Relaxed structures: P63mc CdSe(10-10) on C2/m BiSe2(10-1)

2 cells of CdSe(10-10) on 1 of BiSe2(10-1), with [1-210] along [010]; the film is strained by −3.8% and −4.6% in the plane and +4.7% along its normal. The learned potential PET-MAD placed the film on the substrate, for up to three pairs of terminations. DFT then relaxed up to 6 Å on each side of the interface, with the rest of the substrate held and the rest of the film rigid, and the same atoms of each slab alone.

The interface (16 Bi, 24 Cd and 56 Se atoms), relaxed in r2SCAN+rVV10:
96
Lattice="4.1622 0 0 0 13.4542 0 0 0 60.48" pbc="T T F"
Se 4.155 5.609 7.087
Bi 0.011 1.251 7.469
Se 4.151 12.259 8.1
Bi 2.064 6.585 8.646
Se 4.159 8.804 8.617
Se 2.091 1.563 9.328
Se 2.083 3.751 10.19
Se 0.003 9.661 10.825
Bi 2.079 11.797 10.893
Se 0.001 6.314 11.357
Se 0.001 0.224 11.913
Bi 0 3.767 12.293
Bi 2.081 7.381 13.161
Se 2.081 10.905 13.54
Se 2.081 4.823 14.113
Bi 0 12.743 14.47
Se 2.081 1.449 14.584
Se 0 7.417 15.251
Se 0 9.574 16.207
Se 2.081 2.087 16.875
Bi 0 4.247 16.988
Se 2.081 12.167 17.345
Se 2.081 6.086 17.918
Bi 2.081 9.61 18.297
Bi 0 13.224 19.165
Se 0 3.294 19.545
Se 0 10.666 20.117
Bi 2.081 5.132 20.475
Se 0 7.292 20.588
Se 2.081 13.26 21.255
Se 2.081 1.963 22.212
Se 0 7.931 22.879
Bi 2.081 10.09 22.992
Se 0 4.556 23.35
Se 0 11.929 23.922
Bi 0 1.998 24.301
Bi 2.09 5.568 25.176
Se 2.023 9.148 25.544
Se 2.058 3.022 26.147
Bi 4.088 11.005 26.467
Se 2.034 13.115 26.618
Se 0.016 5.635 27.257
Se 3.982 7.856 28.071
Se 2.355 0.004 28.942
Bi 0.127 2.104 29.425
Se 1.951 10.32 29.86
Se 2.368 4.031 30.03
Bi 1.895 7.638 30.017
Cd 3.976 11.161 31.581
Se 3.997 0.59 31.789
Cd 3.591 4.751 32.271
Se 3.927 7.424 32.253
Cd 1.91 1.32 33.327
Se 1.85 11.03 33.444
Se 1.496 3.92 33.65
Cd 1.857 8.457 33.662
Se 1.75 0.732 35.932
Se 1.74 7.401 36.027
Cd 1.729 11.563 36.034
Cd 1.735 4.772 36.075
Cd 3.815 1.454 37.398
Cd 3.815 8.181 37.398
Se 3.815 4.069 37.458
Se 3.815 10.796 37.458
Se 3.815 0.703 39.923
Se 3.815 7.43 39.923
Cd 3.815 4.816 39.983
Cd 3.815 11.543 39.983
Cd 1.734 1.454 41.323
Cd 1.734 8.181 41.323
Se 1.733 4.069 41.383
Se 1.733 10.796 41.383
Se 1.734 0.703 43.848
Se 1.734 7.43 43.848
Cd 1.733 4.816 43.908
Cd 1.733 11.543 43.908
Cd 3.815 1.454 45.247
Cd 3.815 8.181 45.247
Se 3.815 4.069 45.308
Se 3.815 10.796 45.308
Se 3.815 0.703 47.772
Cd 3.815 4.816 47.833
Se 3.815 7.43 47.772
Cd 3.815 11.543 47.833
Cd 1.735 1.54 49.089
Cd 1.735 8.267 49.089
Se 1.733 4.143 49.293
Se 1.733 10.87 49.293
Se 1.737 0.728 51.597
Se 1.737 7.455 51.597
Cd 1.738 4.806 51.902
Cd 1.738 11.533 51.902
Cd 3.818 1.985 52.435
Cd 3.818 8.712 52.435
Se 3.819 4.295 53.403
Se 3.819 11.022 53.403

The strained slab of P63mc CdSe(10-10) alone (24 Cd and 24 Se atoms), relaxed in r2SCAN+rVV10:
48
Lattice="4.1622 0 0 0 13.4542 0 0 0 35.84" pbc="T T F"
Se 3.804 0.936 7.131
Se 3.8 7.669 7.136
Cd 3.799 5.358 8.104
Cd 3.802 12.082 8.104
Cd 1.724 1.451 8.629
Cd 1.72 8.18 8.635
Se 1.718 4.098 8.941
Se 1.72 10.828 8.948
Se 1.718 0.79 11.241
Se 1.718 7.512 11.243
Cd 1.72 4.911 11.447
Cd 1.719 11.643 11.452
Cd 3.8 1.458 12.704
Cd 3.8 8.185 12.704
Se 3.8 4.073 12.764
Se 3.8 10.8 12.764
Se 3.8 0.707 15.229
Se 3.8 7.434 15.229
Cd 3.8 4.82 15.289
Cd 3.8 11.547 15.289
Cd 1.719 1.458 16.628
Cd 1.719 8.185 16.628
Se 1.718 4.073 16.689
Se 1.718 10.8 16.689
Se 1.719 0.707 19.153
Cd 1.718 4.82 19.214
Se 1.719 7.434 19.153
Cd 1.718 11.547 19.214
Cd 3.8 1.458 20.553
Se 3.8 4.073 20.614
Cd 3.8 8.185 20.553
Se 3.8 10.8 20.614
Se 3.8 0.707 23.078
Cd 3.8 4.82 23.139
Se 3.8 7.434 23.078
Cd 3.8 11.547 23.139
Cd 1.72 1.544 24.395
Cd 1.72 8.272 24.395
Se 1.718 4.147 24.599
Se 1.718 10.874 24.599
Se 1.722 0.732 26.903
Se 1.722 7.459 26.903
Cd 1.723 4.81 27.208
Cd 1.723 11.537 27.208
Cd 3.803 1.989 27.741
Cd 3.803 8.716 27.741
Se 3.804 4.299 28.709
Se 3.804 11.026 28.709
